Relaxed crystal structures

TlGeI3 (Pnma), relaxed in r2SCAN+rVV10:
{"group": "Pnma", "cell": {"a": 10.132, "b": 4.364, "c": 16.223}, "sites": [["Tl", "4c", 0.0627, 0.25, 0.172], ["Ge", "4c", 0.3375, 0.25, 0.9406], ["I", "4c", 0.2084, 0.25, 0.7852], ["I", "4c", 0.3364, 0.25, 0.5083], ["I", "4c", 0.4788, 0.25, 0.114]]}

BaCaI3 (Cmc21), relaxed in r2SCAN+rVV10:
{"group": "Cmc2_1", "cell": {"a": 11.178, "b": 18.795, "c": 7.74}, "sites": [["Ba", "8b", 0.2073, 0.4024, 0], ["Ca", "4a", 0, 0.1991, -0.012], ["Ca", "4a", 0, 0.3169, 0.4229], ["I", "4a", 0, 0.1393, 0.3674], ["I", "8b", 0.313, 0.4286, 0.4125], ["I", "4a", 0, 0.4614, 0.6777], ["I", "8b", 0.1861, 0.2631, 0.7049]]}

SrCaI3 (Cmc21), relaxed in r2SCAN+rVV10:
{"group": "Cmc2_1", "cell": {"a": 10.388, "b": 18.217, "c": 7.885}, "sites": [["Ca", "8b", 0.1956, 0.4019, 0], ["Sr", "4a", 0, 0.197, 0.0059], ["Sr", "4a", 0, 0.3329, 0.4156], ["I", "4a", 0, 0.1313, 0.4052], ["I", "8b", 0.297, 0.4357, 0.3773], ["I", "4a", 0, 0.4627, 0.7115], ["I", "8b", 0.203, 0.2698, 0.7164]]}

RbSnI3 (Pnma), relaxed in r2SCAN:
{"group": "Pnma", "cell": {"a": 8.883, "b": 12.151, "c": 8.311}, "sites": [["Rb", "4c", 0.087, 0.25, 0.9665], ["Sn", "4b", 0, 0, 0.5], ["I", "4c", 0.4821, 0.25, 0.1015], ["I", "8d", 0.3048, 0.0488, 0.688]]}
